Relaxed point defects in Ba2Al2Se5 (Pbca)

Each is one defect in a periodic cell, named by the atoms that it adds and removes. Nearby atoms may have rearranged, and its site needn't be the most stable one. Unless it was free, the lattice is the bulk crystal's, which may come from another functional.

One Se vacancy (Al16Ba16Se39, charge +2), relaxed in r2SCAN+rVV10:
71
Lattice="-11.9599 0 0 0 0 -12.8673 0 -13.3823 0" pbc="T T T"
Al -7.55 -0.471 -12.83
Se -2.789 -4.055 -12.59
Ba -0.012 -10.777 -12.472
Se -3.209 -10.736 -12.532
Ba -6.019 -4.235 -12.527
Al -3.326 -13.056 -12.359
Al -2.658 -6.39 -12.308
Se -5.379 -0.783 -11.433
Se -0.782 -7.544 -11.33
Se -8.91 -12.742 -11.194
Se -4.74 -7.029 -11.176
Se -8.951 -6.078 -11.246
Se -1.221 -0.352 -11.224
Al -11.166 -6.044 -10.297
Al -6.782 -12.62 -10.105
Se -11.88 -3.831 -10.057
Se -6.008 -10.459 -10.013
Ba -8.974 -9.236 -9.826
Ba -8.937 -2.603 -9.736
Ba -2.969 -2.661 -9.521
Ba -2.98 -9.261 -9.44
Se -5.927 -3.835 -9.255
Se -0.029 -10.609 -9.207
Al -0.857 -12.758 -8.971
Al -5.205 -6.038 -8.988
Se -3.12 -12.813 -8.205
Se -10.725 -7.034 -8.107
Se -2.977 -6.082 -8.049
Se -7.164 -0.323 -7.995
Se -6.791 -7.503 -7.949
Se -11.207 -0.848 -7.672
Al -8.648 -6.351 -6.965
Al -9.194 -12.981 -6.906
Ba -5.973 -10.706 -6.754
Ba -0.079 -4.309 -6.789
Se -9.165 -10.666 -6.73
Se -8.814 -4.016 -6.702
Se -2.758 -2.613 -6.196
Se -3.193 -9.36 -6.12
Ba -0.005 -9.26 -6.071
Ba -5.953 -2.678 -6.071
Al -2.792 -0.274 -5.971
Al -3.358 -7.035 -5.867
Al -11.399 -0.868 -5.036
Se -0.975 -12.464 -4.944
Se -5.194 -5.847 -4.873
Se -4.844 -13.068 -4.825
Se -9.038 -7.266 -4.775
Se -1.257 -6.446 -4.739
Se -9.066 -0.486 -4.681
Al -6.804 -7.32 -3.871
Se -11.895 -2.761 -3.76
Se -6.093 -9.521 -3.627
Ba -9.033 -10.75 -3.375
Ba -8.952 -4.042 -3.373
Ba -2.945 -4.12 -3.069
Ba -3.11 -10.778 -3.024
Se -0.104 -9.624 -2.769
Se -5.89 -2.846 -2.772
Al -5.132 -0.656 -2.63
Al -0.817 -7.402 -2.538
Se -6.688 -12.469 -1.653
Se -7.256 -6.377 -1.669
Se -3.042 -7.323 -1.623
Se -11.198 -5.853 -1.568
Se -2.921 -0.609 -1.65
Al -9.342 -7.018 -0.561
Ba -11.935 -2.663 -0.357
Se -9.2 -9.358 -0.298
Ba -5.979 -9.229 -0.336
Se -8.699 -2.49 -0.262

One Se vacancy (Al16Ba16Se39, charge -2), loosely relaxed in r2SCAN+rVV10:
71
Lattice="-11.9599 0 0 0 0 -12.8673 0 -13.3823 0" pbc="T T T"
Al -8.715 -13.248 -12.559
Ba -11.813 -10.903 -12.576
Se -3.092 -10.783 -12.603
Se -2.76 -4.047 -12.601
Ba -6.031 -3.985 -12.513
Al -3.153 -13.134 -12.385
Al -2.639 -6.369 -12.335
Se -4.888 -0.965 -11.376
Se -0.798 -7.541 -11.326
Se -4.759 -6.996 -11.239
Se -8.937 -6.092 -11.212
Se -1.08 -0.339 -11.21
Al -6.843 -12.99 -10.64
Al -11.172 -6.05 -10.303
Se -6.127 -10.703 -10.171
Se -11.863 -3.849 -10.065
Ba -8.978 -9.297 -9.822
Ba -8.906 -2.525 -9.791
Ba -3.075 -9.363 -9.557
Ba -2.905 -2.607 -9.517
Se -0.064 -10.523 -9.245
Se -5.89 -3.835 -9.211
Al -0.778 -12.728 -9.012
Al -5.188 -6.044 -9.026
Se -3.059 -12.792 -8.182
Se -10.711 -7 -8.086
Se -2.962 -6.133 -8.099
Se -7.245 -0.301 -8.083
Se -6.776 -7.54 -7.99
Se -11.155 -0.834 -7.997
Al -8.616 -6.364 -6.953
Al -9.288 -13.093 -6.947
Ba -6.003 -10.857 -6.872
Ba -0.02 -4.106 -6.784
Se -8.772 -4.038 -6.696
Se -9.19 -10.753 -6.644
Se -3.213 -9.366 -6.179
Se -2.841 -2.636 -6.177
Ba -11.944 -9.275 -6.097
Ba -6.044 -2.508 -6.079
Al -2.763 -0.293 -5.955
Al -3.354 -7.037 -5.903
Se -0.879 -12.519 -5.089
Se -5.19 -5.847 -4.907
Se -4.818 -13.041 -4.762
Se -9.004 -7.252 -4.766
Se -1.25 -6.392 -4.8
Se -9.063 -0.669 -4.765
Al -6.777 -7.337 -3.857
Al -11.366 -0.644 -3.897
Se -6.059 -9.539 -3.664
Se -0.007 -2.909 -3.698
Ba -8.961 -11.011 -3.253
Ba -8.953 -3.959 -3.289
Ba -2.982 -10.831 -3.072
Ba -2.992 -4.088 -3.056
Se -0.021 -9.534 -2.839
Se -5.922 -2.792 -2.791
Al -0.755 -7.343 -2.592
Al -5.226 -0.576 -2.448
Se -10.998 -13.11 -1.784
Se -2.898 -0.611 -1.761
Se -2.985 -7.304 -1.661
Se -7.178 -6.334 -1.654
Se -11.146 -5.843 -1.54
Se -6.734 -12.486 -1.324
Al -9.271 -6.991 -0.554
Ba -5.91 -9.332 -0.371
Ba -11.888 -2.545 -0.388
Se -9.121 -9.315 -0.291
Se -8.753 -2.356 -0.134

One Se vacancy (Al16Ba16Se39, charge +1, atomic moments summing to 0.4 μB), loosely relaxed in r2SCAN+rVV10:
71
Lattice="-11.9599 0 0 0 0 -12.8673 0 -13.3823 0" pbc="T T T"
Al -7.538 -0.466 -12.836
Se -3.229 -10.709 -12.569
Se -2.799 -4.038 -12.551
Ba -0.037 -10.747 -12.498
Ba -6.023 -4.231 -12.512
Al -3.347 -13.031 -12.401
Al -2.666 -6.373 -12.3
Se -5.372 -0.767 -11.442
Se -0.802 -7.526 -11.316
Se -1.249 -0.311 -11.294
Se -8.906 -12.735 -11.221
Se -4.753 -7.016 -11.172
Se -8.966 -6.095 -11.233
Al -11.177 -6.05 -10.258
Al -6.79 -12.616 -10.113
Se -6.013 -10.453 -10.025
Se -11.879 -3.846 -9.987
Ba -8.979 -9.225 -9.815
Ba -8.932 -2.594 -9.732
Ba -2.933 -2.611 -9.474
Ba -3.005 -9.251 -9.447
Se -0.051 -10.505 -9.265
Se -5.902 -3.81 -9.247
Al -0.801 -12.697 -9.074
Al -5.206 -6.021 -8.977
Se -3.057 -12.777 -8.211
Se -10.732 -7.016 -8.068
Se -2.983 -6.077 -8.042
Se -11.139 -0.75 -8.013
Se -7.17 -0.298 -8.005
Se -6.791 -7.495 -7.947
Al -8.647 -6.344 -6.952
Al -9.27 -12.998 -6.946
Ba -5.995 -10.719 -6.761
Se -9.176 -10.671 -6.742
Ba -0.044 -4.177 -6.676
Se -8.785 -4.012 -6.691
Se -2.767 -2.601 -6.153
Se -3.214 -9.358 -6.132
Ba -0.021 -9.297 -6.084
Ba -5.961 -2.637 -6.063
Al -2.715 -0.254 -5.979
Al -3.364 -7.031 -5.861
Al -11.465 -1.168 -5.043
Se -4.813 -13.058 -4.859
Se -0.884 -12.547 -4.917
Se -5.2 -5.851 -4.862
Se -9.039 -7.268 -4.768
Se -1.258 -6.458 -4.742
Se -9.107 -0.556 -4.743
Al -6.81 -7.333 -3.869
Se -6.114 -9.542 -3.633
Ba -9.058 -10.836 -3.411
Se -11.923 -2.852 -3.403
Ba -8.973 -4.037 -3.347
Ba -3.092 -10.805 -3.069
Ba -2.937 -4.113 -3.047
Se -0.104 -9.626 -2.782
Se -5.895 -2.841 -2.775
Al -5.137 -0.647 -2.668
Al -0.811 -7.401 -2.541
Se -6.696 -12.473 -1.677
Se -7.256 -6.389 -1.66
Se -2.945 -0.599 -1.677
Se -3.036 -7.31 -1.616
Se -11.181 -5.9 -1.538
Al -9.339 -7.056 -0.546
Ba -5.979 -9.226 -0.356
Se -9.186 -9.395 -0.302
Ba -11.894 -2.697 -0.24
Se -8.67 -2.496 -0.243

One Se vacancy (Al16Ba16Se39, charge -1, atomic moments summing to 0.4 μB), relaxed in r2SCAN+rVV10:
71
Lattice="-11.9599 0 0 0 0 -12.8673 0 -13.3823 0" pbc="T T T"
Al -8.501 -0.047 -12.752
Ba -11.923 -10.852 -12.595
Se -3.165 -10.764 -12.602
Se -2.747 -4.039 -12.591
Ba -5.982 -4.041 -12.522
Al -3.239 -13.111 -12.371
Al -2.645 -6.365 -12.329
Se -0.809 -7.546 -11.321
Se -4.99 -0.93 -11.345
Se -4.761 -7.002 -11.231
Se -8.964 -6.096 -11.209
Se -1.138 -0.314 -11.228
Al -6.908 -12.924 -10.62
Al -11.197 -6.049 -10.288
Se -6.176 -10.679 -10.185
Se -11.89 -3.847 -10.05
Ba -9.002 -9.236 -9.806
Ba -8.915 -2.633 -9.777
Ba -3.08 -9.346 -9.538
Ba -2.923 -2.585 -9.505
Se -0.063 -10.518 -9.277
Se -5.888 -3.843 -9.219
Al -0.784 -12.718 -9.03
Al -5.184 -6.049 -9.013
Se -7.284 -0.301 -8.181
Se -3.031 -12.778 -8.135
Se -10.735 -6.984 -8.065
Se -2.96 -6.123 -8.09
Se -6.773 -7.542 -7.976
Se -11.165 -0.835 -8.029
Al -9.32 -13.076 -6.984
Al -8.623 -6.375 -6.95
Ba -5.998 -10.86 -6.878
Ba -0.016 -4.087 -6.758
Se -9.192 -10.739 -6.692
Se -8.763 -4.046 -6.684
Se -3.226 -9.362 -6.172
Se -2.817 -2.636 -6.16
Ba -0.009 -9.282 -6.105
Ba -6.031 -2.499 -6.103
Al -3.354 -7.03 -5.896
Al -2.692 -0.299 -5.922
Se -0.828 -12.527 -4.983
Se -5.19 -5.84 -4.897
Se -4.784 -13.05 -4.783
Se -9.005 -7.271 -4.762
Se -1.246 -6.387 -4.793
Se -9.001 -0.624 -4.796
Al -6.77 -7.339 -3.861
Al -11.249 -0.614 -3.813
Se -6.059 -9.545 -3.673
Se -11.918 -2.859 -3.643
Ba -8.978 -10.917 -3.316
Ba -8.935 -4.014 -3.306
Ba -3.015 -10.806 -3.078
Ba -2.969 -4.082 -3.057
Se -0.052 -9.539 -2.835
Se -5.911 -2.819 -2.807
Al -0.774 -7.342 -2.586
Al -5.203 -0.61 -2.521
Se -10.753 -13.099 -1.657
Se -3.003 -7.291 -1.655
Se -2.912 -0.599 -1.729
Se -7.199 -6.366 -1.644
Se -11.153 -5.856 -1.534
Se -6.73 -12.504 -1.43
Al -9.296 -7.021 -0.543
Ba -5.951 -9.305 -0.377
Ba -11.887 -2.544 -0.358
Se -9.16 -9.353 -0.269
Se -8.72 -2.459 -0.132

One Ba vacancy (Al16Ba15Se40, charge -2), relaxed in r2SCAN+rVV10:
71
Lattice="-11.9599 0 0 0 0 -12.8673 0 -13.3823 0" pbc="T T T"
Se -3.161 -10.717 -12.574
Se -2.789 -4.024 -12.572
Ba -6.001 -4.107 -12.521
Al -3.271 -13.015 -12.295
Al -2.609 -6.358 -12.323
Se -0.779 -7.503 -11.327
Se -4.746 -6.991 -11.252
Se -5.15 -0.842 -11.325
Se -8.963 -12.822 -11.188
Se -8.951 -6.104 -11.249
Se -1.238 -0.342 -11.174
Al -6.743 -12.751 -10.301
Al -11.183 -6.016 -10.321
Se -11.871 -3.804 -10.061
Se -6.106 -10.524 -10.036
Ba -9.193 -9.404 -9.973
Ba -8.93 -2.554 -9.825
Ba -2.983 -9.329 -9.587
Ba -2.958 -2.58 -9.476
Se -0.114 -10.539 -9.162
Se -5.919 -3.847 -9.236
Al -0.792 -12.727 -9.023
Al -5.208 -6.062 -9.036
Se -3.03 -12.815 -8.052
Se -6.81 -7.557 -8.054
Se -10.718 -6.975 -8.108
Se -2.982 -6.091 -8.11
Se -7.198 -0.309 -8.063
Se -11.152 -0.838 -7.963
Al -9.311 -13.06 -6.952
Al -8.611 -6.374 -7.01
Ba -5.964 -10.792 -6.778
Ba -11.948 -4.083 -6.785
Se -9.165 -10.732 -6.708
Se -8.744 -4.038 -6.732
Se -3.2 -9.337 -6.15
Ba -11.957 -9.245 -6.131
Se -2.779 -2.664 -6.115
Ba -5.98 -2.555 -6.073
Al -3.324 -7.011 -5.913
Al -2.638 -0.324 -5.86
Se -0.773 -12.566 -4.884
Se -5.18 -5.85 -4.916
Se -8.949 -7.287 -4.809
Se -1.237 -6.336 -4.81
Se -8.943 -0.616 -4.763
Se -4.728 -13.049 -4.742
Al -6.733 -7.356 -3.852
Al -11.154 -0.632 -3.761
Se -6.017 -9.557 -3.615
Se -11.879 -2.852 -3.618
Ba -8.933 -4.121 -3.377
Ba -9.023 -10.788 -3.343
Ba -2.95 -4.111 -3.042
Ba -2.882 -10.805 -2.94
Se -0.008 -9.495 -2.916
Se -5.906 -2.857 -2.804
Al -0.736 -7.339 -2.606
Al -5.195 -0.646 -2.547
Se -2.967 -7.264 -1.663
Se -7.198 -6.386 -1.656
Se -10.795 -12.996 -1.594
Se -11.141 -5.836 -1.551
Se -2.974 -0.625 -1.622
Se -6.8 -12.563 -1.53
Al -9.32 -7.078 -0.563
Al -8.7 -0.299 -0.549
Se -9.253 -9.388 -0.35
Ba -6.003 -9.32 -0.327
Se -8.777 -2.649 -0.309
Ba -0.019 -2.51 -0.338

One Ba vacancy (Al16Ba15Se40, charge -1, atomic moments summing to 0.6 μB), relaxed in r2SCAN+rVV10:
71
Lattice="-11.9599 0 0 0 0 -12.8673 0 -13.3823 0" pbc="T T T"
Se -3.242 -10.684 -12.565
Se -2.78 -4.038 -12.579
Ba -5.99 -4.11 -12.529
Al -3.297 -12.994 -12.284
Al -2.623 -6.373 -12.324
Se -0.789 -7.533 -11.348
Se -4.759 -7.015 -11.27
Se -8.949 -6.226 -11.262
Se -5.158 -0.84 -11.321
Se -8.972 -12.791 -11.21
Se -1.253 -0.286 -11.162
Al -6.752 -12.752 -10.302
Al -11.192 -6.059 -10.325
Se -11.845 -3.834 -10.085
Se -6.147 -10.514 -10.037
Ba -9.257 -9.451 -9.962
Ba -8.924 -2.552 -9.823
Ba -2.996 -9.312 -9.57
Ba -2.945 -2.585 -9.485
Se -5.91 -3.858 -9.251
Se -0.142 -10.518 -9.086
Al -0.812 -12.714 -8.994
Al -5.213 -6.076 -9.048
Se -6.813 -7.577 -8.067
Se -10.721 -7.002 -8.103
Se -2.987 -6.107 -8.096
Se -7.185 -0.322 -8.074
Se -3.051 -12.811 -8.04
Se -11.164 -0.839 -7.965
Al -9.299 -13.078 -6.983
Al -8.605 -6.392 -7.014
Ba -5.915 -10.798 -6.793
Se -9.13 -10.745 -6.76
Ba -11.937 -4.09 -6.797
Se -8.729 -4.055 -6.741
Se -3.14 -9.36 -6.095
Ba -11.891 -9.264 -6.074
Ba -5.953 -2.563 -6.089
Se -2.749 -2.636 -6.108
Al -3.314 -7.035 -5.899
Al -2.627 -0.294 -5.845
Se -0.751 -12.507 -4.869
Se -5.167 -5.865 -4.905
Se -8.942 -7.312 -4.81
Se -1.196 -6.385 -4.799
Se -8.931 -0.642 -4.797
Se -4.709 -13.03 -4.717
Al -6.726 -7.37 -3.853
Al -11.14 -0.615 -3.778
Se -5.977 -9.56 -3.586
Se -11.871 -2.822 -3.629
Ba -8.904 -10.906 -3.474
Ba -8.918 -4.088 -3.401
Ba -2.928 -4.102 -3.047
Ba -2.854 -10.795 -2.888
Se -5.886 -2.856 -2.807
Se -11.795 -9.438 -2.67
Al -0.734 -7.261 -2.555
Al -5.171 -0.649 -2.539
Se -2.965 -7.275 -1.678
Se -10.766 -12.964 -1.62
Se -7.226 -6.415 -1.65
Se -2.958 -0.604 -1.605
Se -6.794 -12.574 -1.523
Se -11.179 -5.714 -1.548
Se -9.607 -9.34 -0.574
Al -9.387 -6.986 -0.622
Al -8.699 -0.309 -0.554
Ba -6.126 -9.375 -0.29
Se -8.79 -2.654 -0.302
Ba -0.045 -2.448 -0.336

One Al vacancy (Al15Ba16Se40, charge -3), relaxed in r2SCAN+rVV10:
71
Lattice="-11.9599 0 0 0 0 -12.8673 0 -13.3823 0" pbc="T T T"
Se -3.281 -10.731 -12.64
Se -2.821 -4.143 -12.624
Ba -0.049 -10.679 -12.504
Ba -6.021 -4.168 -12.479
Al -3.386 -13.046 -12.343
Al -2.596 -6.506 -12.325
Se -0.858 -7.677 -11.377
Se -8.593 -5.986 -11.261
Se -5.215 -0.832 -11.324
Se -1.265 -0.226 -11.264
Se -9.039 -12.831 -11.235
Se -4.755 -7.024 -11.198
Al -6.828 -12.73 -10.307
Se -6.139 -10.512 -10.086
Se -0.002 -3.734 -10.046
Ba -9.079 -8.944 -9.862
Ba -9.026 -2.797 -9.824
Ba -2.897 -2.614 -9.55
Ba -2.982 -9.253 -9.549
Se -0.031 -10.537 -9.213
Se -5.873 -3.842 -9.198
Al -0.751 -12.735 -9.024
Al -5.208 -6.065 -8.993
Se -2.987 -12.797 -8.087
Se -2.959 -6.116 -8.092
Se -7.229 -0.324 -8.097
Se -10.69 -6.959 -8.028
Se -11.127 -0.809 -7.962
Se -6.751 -7.539 -7.884
Al -9.306 -13.021 -6.969
Al -8.707 -6.436 -6.913
Ba -11.944 -4.182 -6.934
Ba -5.952 -10.785 -6.837
Se -9.138 -10.695 -6.714
Se -8.729 -4.077 -6.63
Se -3.158 -9.354 -6.144
Ba -11.893 -9.174 -6.135
Se -2.766 -2.674 -6.145
Ba -5.98 -2.586 -6.116
Al -3.286 -7.017 -5.898
Al -2.638 -0.348 -5.899
Se -0.804 -12.558 -4.89
Se -5.138 -5.857 -4.91
Se -4.755 -13.071 -4.806
Se -1.205 -6.355 -4.768
Se -8.964 -0.576 -4.768
Se -8.94 -7.34 -4.691
Al -6.699 -7.352 -3.856
Al -11.191 -0.662 -3.823
Se -6.02 -9.576 -3.634
Se -11.9 -2.858 -3.605
Ba -9.01 -10.772 -3.373
Ba -8.973 -4.15 -3.364
Ba -3.015 -10.788 -3.072
Ba -2.954 -4.112 -3.037
Se -0.075 -9.544 -2.843
Se -5.925 -2.857 -2.842
Al -5.234 -0.651 -2.596
Al -0.771 -7.338 -2.546
Se -3.039 -7.303 -1.728
Se -7.129 -6.373 -1.701
Se -3.014 -0.614 -1.659
Se -10.775 -13.051 -1.633
Se -6.809 -12.543 -1.552
Se -11.135 -5.866 -1.502
Al -8.671 -0.33 -0.56
Al -9.221 -6.917 -0.426
Se -8.757 -2.655 -0.353
Se -9.192 -9.289 -0.32
Ba -6.012 -9.206 -0.33
Ba -0.014 -2.692 -0.189

One Al vacancy (Al15Ba16Se40, charge -2, atomic moments summing to 0.6 μB), loosely relaxed in r2SCAN+rVV10:
71
Lattice="-11.9599 0 0 0 0 -12.8673 0 -13.3823 0" pbc="T T T"
Se -3.25 -10.752 -12.62
Se -2.769 -4.127 -12.555
Ba -0.023 -10.664 -12.498
Ba -6.005 -4.178 -12.493
Al -3.374 -13.072 -12.35
Al -2.606 -6.499 -12.304
Se -0.842 -7.603 -11.321
Se -8.653 -5.92 -11.254
Se -5.218 -0.84 -11.334
Se -1.253 -0.279 -11.255
Se -9.043 -12.836 -11.236
Se -4.772 -7.024 -11.201
Al -6.826 -12.724 -10.321
Se -6.142 -10.51 -10.087
Se -11.902 -3.707 -9.993
Ba -9.085 -8.931 -9.871
Ba -8.875 -2.779 -9.844
Ba -2.987 -9.249 -9.544
Ba -2.975 -2.592 -9.51
Se -0.045 -10.555 -9.217
Se -5.863 -3.854 -9.189
Al -0.788 -12.742 -9.032
Al -5.201 -6.079 -8.99
Se -3.018 -12.804 -8.094
Se -2.951 -6.103 -8.09
Se -7.226 -0.339 -8.111
Se -10.705 -6.914 -8.034
Se -11.176 -0.902 -8.028
Se -6.761 -7.536 -7.888
Al -9.318 -13.081 -7.01
Al -8.705 -6.419 -6.918
Ba -5.973 -10.781 -6.834
Se -9.184 -10.749 -6.756
Ba -11.93 -4.189 -6.786
Se -8.727 -4.061 -6.644
Se -3.164 -9.351 -6.155
Ba -11.898 -9.162 -6.14
Se -2.766 -2.675 -6.141
Ba -5.978 -2.588 -6.094
Al -3.302 -7.017 -5.898
Al -2.647 -0.345 -5.901
Se -0.793 -12.554 -4.932
Se -5.145 -5.852 -4.902
Se -4.757 -13.071 -4.806
Se -8.978 -0.599 -4.799
Se -8.947 -7.347 -4.706
Se -1.227 -6.369 -4.747
Al -6.705 -7.356 -3.857
Al -11.198 -0.656 -3.844
Se -6.02 -9.576 -3.642
Se -11.898 -2.861 -3.61
Ba -9.008 -10.765 -3.39
Ba -8.953 -4.157 -3.364
Ba -3.005 -10.791 -3.082
Ba -2.963 -4.121 -3.015
Se -0.067 -9.538 -2.834
Se -5.921 -2.86 -2.825
Al -5.226 -0.653 -2.596
Al -0.772 -7.338 -2.527
Se -10.771 -13.048 -1.651
Se -3.039 -7.3 -1.699
Se -7.132 -6.379 -1.693
Se -2.998 -0.623 -1.669
Se -6.806 -12.54 -1.562
Se -11.14 -5.851 -1.499
Al -8.663 -0.325 -0.566
Al -9.225 -6.898 -0.424
Se -8.757 -2.652 -0.354
Se -9.185 -9.267 -0.306
Ba -6.004 -9.235 -0.34
Ba -0.005 -2.643 -0.308

One interstitial Se atom (Al16Ba16Se41, charge -2), loosely relaxed in r2SCAN+rVV10:
73
Lattice="-11.9599 0 0 0 0 -12.8673 0 -13.3823 0" pbc="T T T"
Ba -11.903 -10.904 -12.659
Se -2.912 -4.081 -12.678
Se -3.127 -10.608 -12.638
Ba -6.181 -4.27 -12.575
Al -2.722 -6.404 -12.396
Al -3.199 -12.898 -12.014
Se -6.399 -1.231 -11.903
Se -0.871 -7.529 -11.38
Se -4.799 -7.062 -11.26
Se -9.007 -6.156 -11.277
Se -9.105 -12.658 -11.202
Se -1.023 -0.299 -11.144
Al -6.682 -12.791 -10.378
Al -11.232 -6.064 -10.334
Se -6.22 -10.434 -10.174
Se -11.879 -3.84 -10.133
Ba -8.912 -2.472 -9.962
Se -4.237 -13.202 -9.944
Ba -9.063 -9.263 -9.902
Ba -2.958 -2.722 -9.663
Se -0.025 -10.428 -9.466
Ba -3.111 -9.394 -9.549
Se -5.937 -3.865 -9.287
Al -5.249 -6.065 -9.059
Al -0.574 -12.652 -8.995
Se -10.814 -7.015 -8.109
Se -3.013 -6.081 -8.147
Se -7.22 -0.305 -8.092
Se -6.833 -7.536 -8.007
Se -11.114 -0.862 -7.924
Se -2.341 -12.065 -7.494
Al -8.694 -6.356 -7.052
Al -9.272 -13.095 -6.959
Ba -5.992 -10.867 -6.862
Se -9.227 -10.749 -6.761
Ba -0.011 -4.089 -6.849
Se -8.776 -4.02 -6.833
Se -2.769 -2.531 -6.33
Ba -0.219 -9.529 -6.243
Se -3.389 -9.201 -6.095
Ba -5.993 -2.534 -6.127
Al -3.406 -6.9 -5.924
Al -2.509 -0.271 -5.745
Se -9.065 -7.282 -4.868
Se -1.265 -6.358 -4.867
Se -5.275 -5.769 -4.933
Se -8.891 -0.656 -4.781
Se -4.671 -13.087 -4.724
Se -0.727 -12.63 -4.517
Al -6.841 -7.35 -3.967
Se -6.152 -9.55 -3.72
Se -11.915 -2.915 -3.692
Al -11.057 -0.745 -3.703
Ba -9.112 -10.827 -3.453
Ba -8.949 -4.13 -3.46
Ba -3.009 -4.079 -3.123
Ba -3.097 -10.763 -3.032
Se -0.139 -9.528 -2.914
Se -5.929 -2.819 -2.82
Al -0.841 -7.334 -2.663
Al -5.244 -0.607 -2.471
Se -6.888 -12.451 -1.716
Se -3.084 -7.278 -1.75
Se -7.283 -6.445 -1.745
Se -10.555 -13.181 -1.575
Se -11.237 -5.86 -1.608
Se -3.104 -0.563 -1.358
Al -9.393 -7.028 -0.622
Se -9.036 -2.856 -0.47
Se -9.234 -9.345 -0.404
Ba -6.036 -9.339 -0.406
Ba -0.148 -2.544 -0.412
Al -8.372 -0.505 -0.321

One interstitial Se atom (Al16Ba16Se41, charge -1, atomic moments summing to 0.6 μB), relaxed in r2SCAN+rVV10:
73
Lattice="-11.9599 0 0 0 0 -12.8673 0 -13.3823 0" pbc="T T T"
Ba -11.878 -10.791 -12.55
Se -3.099 -10.597 -12.647
Se -2.884 -4.047 -12.577
Ba -6.129 -4.285 -12.546
Al -2.688 -6.375 -12.347
Al -3.127 -12.908 -12.215
Se -6.581 -1.258 -11.858
Se -0.824 -7.526 -11.355
Se -8.958 -6.124 -11.269
Se -9.243 -12.61 -11.211
Se -4.767 -7.059 -11.23
Se -1.032 -0.256 -11.187
Al -6.926 -12.739 -10.38
Se -4.464 -0.153 -10.409
Al -11.189 -6.038 -10.348
Se -6.198 -10.484 -10.161
Se -11.868 -3.833 -10.12
Ba -9.065 -9.26 -9.879
Ba -8.925 -2.54 -9.893
Ba -3.081 -9.331 -9.518
Ba -2.859 -2.684 -9.484
Se -5.861 -3.839 -9.262
Se -0.089 -10.458 -9.247
Al -0.688 -12.689 -8.973
Al -5.188 -6.046 -9.029
Se -10.743 -6.972 -8.127
Se -2.949 -6.12 -8.119
Se -7.251 -0.288 -8.112
Se -6.788 -7.534 -8.015
Se -2.835 -12.647 -7.888
Se -11.158 -0.858 -7.93
Al -9.31 -13.071 -6.963
Al -8.629 -6.347 -7.037
Ba -5.975 -10.839 -6.844
Se -9.198 -10.73 -6.756
Ba -11.941 -4.101 -6.804
Se -8.746 -4.016 -6.79
Se -3.222 -9.326 -6.148
Ba -0.017 -9.252 -6.128
Se -2.776 -2.658 -6.145
Ba -5.991 -2.535 -6.117
Al -3.343 -6.998 -5.914
Al -2.585 -0.342 -5.781
Se -9.021 -7.282 -4.857
Se -5.203 -5.829 -4.938
Se -0.752 -12.54 -4.804
Se -1.245 -6.353 -4.814
Se -8.929 -0.619 -4.782
Se -4.722 -13.081 -4.747
Al -6.786 -7.357 -3.952
Al -11.138 -0.658 -3.794
Se -6.081 -9.555 -3.714
Se -11.924 -2.851 -3.668
Ba -9.057 -10.798 -3.433
Ba -8.965 -4.096 -3.439
Ba -3.035 -10.796 -3.069
Ba -3.007 -4.095 -3.058
Se -0.098 -9.521 -2.846
Se -5.952 -2.834 -2.811
Al -0.813 -7.326 -2.606
Al -5.281 -0.616 -2.516
Se -6.888 -12.45 -1.667
Se -3.048 -7.26 -1.693
Se -7.247 -6.416 -1.749
Se -10.683 -13.09 -1.633
Se -11.204 -5.838 -1.573
Se -3.08 -0.59 -1.506
Al -9.343 -7.007 -0.613
Se -9.18 -9.324 -0.377
Ba -5.992 -9.303 -0.404
Se -9.008 -2.77 -0.447
Ba -0.141 -2.529 -0.401
Al -8.54 -0.389 -0.39

One interstitial Ba atom (Al16Ba17Se40, charge +2), loosely relaxed in r2SCAN+rVV10:
73
Lattice="-11.9599 0 0 0 0 -12.8673 0 -13.3823 0" pbc="T T T"
Se -9.177 -9.155 -12.816
Ba -5.866 -3.976 -12.681
Se -3.189 -10.758 -12.562
Se -2.687 -4.042 -12.584
Ba -0.027 -10.777 -12.539
Al -2.564 -6.365 -12.423
Al -3.278 -13.094 -12.344
Se -9.524 -5.343 -11.751
Se -8.946 -12.916 -11.347
Se -0.833 -7.575 -11.334
Se -5.146 -0.858 -11.348
Se -4.662 -6.942 -11.225
Se -1.2 -0.36 -11.221
Ba -7.684 -7.362 -10.527
Al -6.721 -12.759 -10.382
Al -11.331 -6.013 -10.291
Se -6.141 -10.485 -10.134
Ba -8.981 -2.55 -9.859
Se -0.03 -3.837 -9.816
Ba -9.283 -10.383 -9.494
Ba -3.155 -9.278 -9.484
Ba -3.003 -2.608 -9.48
Se -5.982 -3.947 -9.337
Se -0.339 -10.558 -9.194
Al -0.909 -12.803 -8.995
Al -4.957 -5.983 -8.919
Se -10.298 -7.262 -8.429
Se -3.126 -12.868 -8.091
Se -2.788 -6.077 -8.051
Se -7.274 -0.233 -8.132
Se -11.149 -0.807 -8.001
Se -6.433 -7.501 -7.695
Al -8.486 -6.404 -6.946
Al -9.344 -13.133 -6.837
Ba -5.945 -10.843 -6.752
Se -8.732 -4.086 -6.817
Ba -11.929 -4.086 -6.646
Se -9.206 -10.804 -6.422
Se -3.193 -9.36 -6.151
Ba -5.983 -2.534 -6.15
Ba -11.955 -9.208 -6.115
Se -2.781 -2.693 -6.14
Al -3.358 -7.03 -5.888
Al -2.652 -0.363 -5.898
Se -0.786 -12.55 -4.971
Se -4.738 -13.076 -4.799
Se -8.961 -7.307 -4.801
Se -1.249 -6.421 -4.838
Se -5.126 -5.801 -4.818
Se -8.925 -0.692 -4.703
Al -6.722 -7.322 -3.869
Al -11.203 -0.634 -3.847
Se -6.022 -9.532 -3.682
Se -11.872 -2.835 -3.567
Ba -8.896 -4.078 -3.452
Ba -8.975 -10.738 -3.233
Ba -2.983 -10.859 -3.083
Ba -2.885 -4.081 -3.054
Se -5.855 -2.841 -2.904
Se -0.043 -9.589 -2.81
Al -0.872 -7.426 -2.675
Al -5.149 -0.648 -2.605
Se -11.276 -5.877 -1.81
Se -10.743 -13.048 -1.656
Se -3.068 -7.333 -1.686
Se -2.932 -0.626 -1.664
Se -6.693 -12.489 -1.563
Se -7.257 -6.4 -1.634
Al -9.474 -6.935 -0.725
Al -8.577 -0.297 -0.725
Ba -5.879 -9.319 -0.487
Se -8.626 -2.583 -0.467
Ba -11.807 -2.701 -0.262
